Relaxed structures: Fd-3m Ge(110) on F-43m CdTe(110)

4 cells of Ge(110) on 3 of CdTe(110), with [1-10] along [1-1-2]; the film is strained by −0.1% and −0.1% in the plane and +0.2% along its normal. The learned potential PET-MAD placed the film on the substrate, for up to three pairs of terminations. DFT then relaxed up to 6 Å on each side of the interface, with the rest of the substrate held and the rest of the film rigid, and the same atoms of each slab alone.

The interface (Cd30Ge88H8Te30), relaxed in r2SCAN+rVV10:
156
Lattice="4.6152 6.5269 0 -9.2304 6.5269 0 0 0 57.6" pbc="T T F"
Te -4.618 5.041 6.531
Te -0.002 5.041 6.531
Te -4.618 11.568 6.531
Cd -2.311 3.733 7.337
Cd 2.304 3.733 7.337
Cd -2.311 10.26 7.337
Cd -4.616 6.459 8.951
Cd -0.001 6.459 8.951
Cd -4.616 12.986 8.951
Te -6.926 8.105 9.079
Te -2.31 8.105 9.079
Te 2.305 8.106 9.079
Cd -2.308 3.264 11.342
Cd 2.308 3.264 11.342
Te -4.615 4.895 11.342
Te 0 4.895 11.342
Cd -2.308 9.79 11.342
Te -4.615 11.422 11.342
Cd 0 0 13.649
Te -2.308 1.632 13.649
Cd -4.615 6.527 13.649
Cd 0 6.527 13.649
Te -6.923 8.159 13.649
Te -2.308 8.159 13.649
Cd -2.308 3.264 15.957
Cd 2.308 3.264 15.957
Te -4.615 4.895 15.957
Te 0 4.895 15.957
Cd -2.308 9.79 15.957
Te -4.615 11.422 15.957
Cd 0 0 18.264
Te -2.308 1.632 18.264
Cd -4.615 6.527 18.264
Cd 0 6.527 18.264
Te -6.923 8.159 18.264
Te -2.308 8.159 18.264
Cd -2.308 3.264 20.572
Cd 2.308 3.263 20.572
Te -4.615 4.895 20.572
Te 0 4.895 20.572
Cd -2.308 9.79 20.572
Te -4.615 11.422 20.572
Cd 0 0 22.88
Te -2.308 1.632 22.88
Cd -4.615 6.527 22.88
Cd 0 6.527 22.88
Te -6.923 8.159 22.88
Te -2.308 8.159 22.88
Cd -2.453 3.325 25.116
Cd 2.206 3.327 25.123
Te -0.097 4.901 25.103
Te -4.634 11.309 25.066
Te -4.703 4.922 25.268
Cd -2.314 9.697 25.353
Te -6.91 8.004 27.198
Te -2.081 1.656 27.367
Cd -4.563 12.83 27.408
Cd 0.833 5.92 27.493
Cd -4.702 5.554 28.054
Te -2.428 8.436 28.061
Ge -2.621 5.008 29.626
Ge -4.442 11.616 29.685
Ge -2.709 2.568 29.815
Ge -6.652 5.626 29.837
Ge -0.239 5.643 29.772
Ge -6.584 8.09 29.829
Ge -4.353 9.194 29.878
Ge -0.371 8.084 29.96
Ge -1.221 1.656 31.642
Ge 1.133 2.518 31.614
Ge 1.125 4.966 31.706
Ge 3.479 5.735 31.68
Ge -3.447 5.723 31.839
Ge -3.474 8.189 31.928
Ge -5.748 4.961 31.957
Ge -1.227 9.059 31.998
Ge -2.267 2.491 33.749
Ge -7.025 8.226 33.734
Ge -2.278 4.942 33.81
Ge 0.031 5.726 33.78
Ge -6.99 5.783 33.844
Ge 0.055 8.166 33.846
Ge -4.715 9.04 33.83
Ge -4.678 11.488 33.768
Ge -1.173 1.681 35.797
Ge 1.136 2.495 35.796
Ge -5.788 4.944 35.797
Ge 1.135 4.944 35.797
Ge -3.479 5.758 35.796
Ge 3.444 5.758 35.796
Ge -3.481 8.208 35.797
Ge -1.172 9.022 35.796
Ge -2.325 2.495 37.801
Ge -2.327 4.944 37.802
Ge -6.941 5.758 37.801
Ge -0.018 5.758 37.801
Ge -6.942 8.208 37.802
Ge -0.019 8.208 37.802
Ge -4.633 9.022 37.801
Ge -4.634 11.471 37.802
Ge -1.173 1.681 39.807
Ge 1.136 2.495 39.806
Ge -5.788 4.944 39.807
Ge 1.135 4.944 39.807
Ge -3.479 5.758 39.806
Ge 3.444 5.758 39.806
Ge -3.481 8.208 39.807
Ge -1.172 9.022 39.806
Ge -2.325 2.495 41.811
Ge -2.327 4.944 41.812
Ge -6.941 5.758 41.811
Ge -0.018 5.758 41.811
Ge -6.942 8.208 41.812
Ge -0.019 8.208 41.812
Ge -4.633 9.022 41.811
Ge -4.634 11.471 41.812
Ge -1.173 1.681 43.817
Ge 1.136 2.495 43.816
Ge -5.788 4.944 43.817
Ge 1.135 4.944 43.817
Ge -3.479 5.758 43.816
Ge 3.444 5.758 43.816
Ge -3.481 8.208 43.817
Ge -1.172 9.022 43.816
Ge -2.324 2.493 45.82
Ge -2.328 4.945 45.82
Ge -6.94 5.756 45.82
Ge -0.017 5.756 45.82
Ge -6.943 8.208 45.82
Ge -0.021 8.208 45.82
Ge -4.632 9.02 45.82
Ge -4.636 11.472 45.82
Ge -1.172 1.68 47.824
Ge 1.136 2.494 47.825
Ge -5.787 4.943 47.824
Ge 1.135 4.943 47.824
Ge -3.48 5.758 47.825
Ge 3.443 5.758 47.825
Ge -3.48 8.207 47.824
Ge -1.172 9.021 47.825
Ge -2.342 2.503 49.799
Ge -2.314 4.932 49.8
Ge -6.957 5.767 49.799
Ge -0.034 5.767 49.799
Ge -6.929 8.195 49.8
Ge -0.007 8.195 49.8
Ge -4.649 9.03 49.799
Ge -4.622 11.459 49.8
H -1.6 1.981 51.043
H -6.215 5.244 51.043
H 0.707 5.244 51.043
H -3.058 5.452 51.043
H -3.908 8.508 51.043
H -7.674 8.716 51.043
H -0.751 8.716 51.043
H -5.366 11.979 51.043

The strained slab of Fd-3m Ge(110) alone (Ge88H8), relaxed in r2SCAN+rVV10:
96
Lattice="4.6152 6.5269 0 -9.2304 6.5269 0 0 0 35.84" pbc="T T F"
Ge -2.547 5.092 7.135
Ge -7.162 8.355 7.135
Ge -0.239 8.355 7.135
Ge -4.855 11.619 7.135
Ge -2.694 2.748 7.909
Ge -7.31 6.011 7.909
Ge -0.387 6.011 7.909
Ge -5.002 9.275 7.909
Ge 1.152 2.479 9.41
Ge -3.463 5.743 9.409
Ge 3.46 5.743 9.41
Ge -1.155 9.006 9.409
Ge -1.174 1.676 9.46
Ge -5.789 4.94 9.46
Ge 1.134 4.94 9.46
Ge -3.481 8.203 9.46
Ge -2.339 2.503 11.485
Ge -2.348 4.956 11.458
Ge -6.955 5.766 11.485
Ge -0.032 5.766 11.485
Ge -6.963 8.219 11.458
Ge -0.04 8.219 11.458
Ge -4.647 9.03 11.485
Ge -4.655 11.483 11.458
Ge -1.177 1.684 13.483
Ge 1.132 2.498 13.483
Ge -5.793 4.948 13.483
Ge 1.13 4.948 13.483
Ge -3.483 5.762 13.483
Ge 3.439 5.762 13.483
Ge -3.485 8.211 13.483
Ge -1.176 9.025 13.483
Ge -2.33 2.498 15.488
Ge -2.331 4.948 15.488
Ge -6.945 5.762 15.488
Ge -0.022 5.762 15.488
Ge -6.946 8.211 15.488
Ge -0.024 8.211 15.488
Ge -4.637 9.025 15.488
Ge -4.639 11.475 15.488
Ge -1.177 1.684 17.493
Ge 1.132 2.498 17.493
Ge -5.793 4.948 17.493
Ge 1.13 4.948 17.493
Ge -3.483 5.762 17.493
Ge 3.439 5.762 17.493
Ge -3.485 8.211 17.493
Ge -1.176 9.025 17.493
Ge -2.33 2.498 19.498
Ge -2.331 4.948 19.498
Ge -6.945 5.762 19.498
Ge -0.022 5.762 19.498
Ge -6.946 8.211 19.498
Ge -0.024 8.211 19.498
Ge -4.637 9.025 19.498
Ge -4.639 11.475 19.498
Ge -1.177 1.684 21.503
Ge 1.132 2.498 21.503
Ge -5.793 4.948 21.503
Ge 1.13 4.948 21.503
Ge -3.483 5.762 21.503
Ge 3.439 5.762 21.503
Ge -3.485 8.211 21.503
Ge -1.176 9.025 21.503
Ge -2.329 2.496 23.506
Ge -2.333 4.948 23.506
Ge -6.944 5.76 23.506
Ge -0.021 5.76 23.506
Ge -6.948 8.211 23.506
Ge -0.025 8.212 23.506
Ge -4.636 9.023 23.506
Ge -4.64 11.475 23.506
Ge -1.177 1.683 25.511
Ge 1.131 2.498 25.511
Ge -5.792 4.946 25.511
Ge 1.131 4.946 25.511
Ge -3.484 5.761 25.511
Ge 3.439 5.761 25.511
Ge -3.484 8.21 25.511
Ge -1.176 9.025 25.511
Ge -2.346 2.507 27.485
Ge -2.319 4.935 27.486
Ge -6.961 5.77 27.485
Ge -0.039 5.77 27.485
Ge -6.934 8.199 27.486
Ge -0.011 8.199 27.486
Ge -4.654 9.034 27.485
Ge -4.626 11.462 27.486
H -1.605 1.984 28.73
H -6.22 5.248 28.73
H 0.703 5.248 28.73
H -3.063 5.456 28.729
H -3.912 8.511 28.73
H -7.678 8.719 28.729
H -0.755 8.719 28.729
H -5.37 11.983 28.729
